Relaxed structures: P42/mnm RuO2(101) on P63/mmc Ta2AlC(0001)

2 cells of RuO2(101) on 6 of Ta2AlC(0001), with [10-1] along [1-100]; the film is strained by +3.0% and −2.4% in the plane and −0.5% along its normal. The learned potential PET-MAD placed the film on the substrate, for up to three pairs of terminations. DFT then relaxed up to 6 Å on each side of the interface, with the rest of the substrate held and the rest of the film rigid, and the same atoms of each slab alone.

The interface (12 Al, 12 C, 40 O, 20 Ru and 24 Ta atoms), relaxed in r2SCAN+rVV10:
108
Lattice="0 5.3137 0 -9.2035 0 0 0 0 38.4" pbc="T T F"
Al -6.135 1.766 6.827
Al -3.067 1.766 6.827
Al 0 1.766 6.827
Al -7.669 4.423 6.827
Al -4.601 4.423 6.827
Al -1.534 4.423 6.827
Ta -7.671 0.887 9.053
Ta -4.603 0.887 9.053
Ta -1.535 0.887 9.053
Ta -6.137 3.543 9.053
Ta -3.069 3.543 9.053
Ta -0.002 3.543 9.053
C -6.135 0 10.305
C -3.067 0 10.305
C 0.001 0 10.305
C -7.669 2.657 10.305
C -4.601 2.657 10.305
C -1.533 2.657 10.305
Ta -6.136 1.771 11.573
Ta -3.068 1.771 11.573
Ta 0 1.771 11.573
Ta -7.67 4.428 11.573
Ta -4.602 4.428 11.573
Ta -1.534 4.428 11.573
Al -7.67 0.886 13.792
Al -4.602 0.886 13.792
Al -1.534 0.886 13.792
Al -6.136 3.542 13.792
Al -3.068 3.542 13.792
Al 0 3.542 13.792
Ta -9.199 1.788 15.982
Ta -3.095 1.762 16.029
Ta -7.642 4.419 16.028
Ta -1.538 4.445 15.982
Ta -6.12 1.769 16.066
Ta -4.617 4.426 16.066
C -9.173 0.025 17.205
C -1.564 2.682 17.206
C -3.075 0.008 17.328
C -4.599 2.605 17.339
C -7.662 2.665 17.328
C -6.138 5.262 17.339
Ta -7.637 0.861 18.548
Ta -1.465 0.941 18.46
Ta -3.099 3.518 18.548
Ta -0.068 3.598 18.46
Ta -4.597 0.809 18.738
Ta -6.139 3.466 18.738
O -2.866 1.667 19.773
O -7.87 4.324 19.773
O -7.087 1.978 20.108
O -3.648 4.635 20.109
Ru -6.388 0.118 20.749
Ru -8.92 2.547 20.718
Ru -4.348 2.775 20.749
Ru -1.815 5.203 20.718
O -0.39 0.937 21.524
O -1.142 3.593 21.524
O -5.013 1.143 21.579
O -5.723 3.8 21.579
O -7.989 2.601 22.633
O -2.746 5.258 22.632
O -3.373 2.605 22.651
O -7.362 5.261 22.652
Ru -8.816 0.944 23.34
Ru -4.194 0.969 23.348
Ru -6.541 3.626 23.348
Ru -1.919 3.601 23.34
O -5.673 1.989 24.094
O -1.071 1.979 24.093
O -5.064 4.647 24.095
O -0.46 4.636 24.092
O -7.989 0.816 25.142
O -3.38 0.81 25.141
O -7.355 3.467 25.141
O -2.747 3.473 25.142
Ru -6.518 1.83 25.879
Ru -1.916 1.83 25.879
Ru -8.819 4.487 25.878
Ru -4.217 4.487 25.878
O -5.699 0.201 26.619
O -1.097 0.201 26.619
O -5.035 2.856 26.619
O -0.434 2.856 26.619
O -7.351 1.664 27.66
O -2.749 1.664 27.66
O -7.985 4.321 27.659
O -3.383 4.321 27.659
Ru -6.54 0.036 28.416
Ru -1.938 0.036 28.416
Ru -8.796 2.693 28.416
Ru -4.194 2.693 28.416
O -5.051 1.06 29.134
O -0.45 1.06 29.134
O -5.681 3.72 29.133
O -1.079 3.72 29.133
O -7.94 2.544 30.198
O -3.338 2.544 30.198
O -7.396 5.2 30.2
O -2.795 5.2 30.2
Ru -8.926 0.885 30.904
Ru -4.324 0.885 30.904
Ru -6.407 3.543 30.902
Ru -1.805 3.543 30.902
O -5.596 2.036 31.608
O -0.995 2.036 31.608
O -5.137 4.691 31.614
O -0.535 4.691 31.614

The strained slab of P42/mnm RuO2(101) alone (40 O and 20 Ru atoms), relaxed in r2SCAN+rVV10:
60
Lattice="0 5.3137 0 -9.2035 0 0 0 0 25.6" pbc="T T F"
O -7.447 1.625 7.073
O -2.845 1.625 7.073
O -7.885 4.282 7.073
O -3.283 4.281 7.074
Ru -6.627 0.125 7.784
Ru -2.025 0.125 7.785
Ru -8.705 2.782 7.784
Ru -4.103 2.781 7.784
O -5.095 1.112 8.491
O -0.494 1.113 8.491
O -5.635 3.77 8.491
O -1.034 3.769 8.491
O -7.963 2.542 9.542
O -3.361 2.542 9.542
O -7.369 5.199 9.542
O -2.767 5.199 9.542
Ru -8.832 0.926 10.265
Ru -4.23 0.926 10.266
Ru -6.501 3.583 10.266
Ru -1.899 3.583 10.266
O -5.673 1.952 11.024
O -1.071 1.952 11.024
O -5.058 4.609 11.024
O -0.456 4.609 11.024
O -7.975 0.76 12.058
O -3.373 0.76 12.058
O -7.357 3.417 12.058
O -2.756 3.417 12.058
Ru -6.516 1.782 12.803
Ru -1.914 1.782 12.803
Ru -8.816 4.44 12.803
Ru -4.215 4.44 12.803
O -5.696 0.153 13.544
O -1.094 0.153 13.544
O -5.033 2.808 13.544
O -0.431 2.808 13.544
O -7.348 1.616 14.584
O -2.747 1.616 14.584
O -7.982 4.273 14.583
O -3.381 4.273 14.583
Ru -8.793 2.645 15.34
Ru -4.191 2.645 15.34
Ru -6.538 5.302 15.341
Ru -1.936 5.302 15.341
O -5.049 1.013 16.059
O -0.447 1.013 16.059
O -5.678 3.672 16.057
O -1.076 3.672 16.057
O -7.938 2.496 17.122
O -3.336 2.496 17.122
O -7.394 5.152 17.124
O -2.792 5.152 17.124
Ru -8.924 0.837 17.828
Ru -4.322 0.837 17.828
Ru -6.405 3.495 17.826
Ru -1.803 3.495 17.826
O -5.594 1.988 18.532
O -0.992 1.988 18.532
O -5.134 4.643 18.538
O -0.532 4.643 18.538
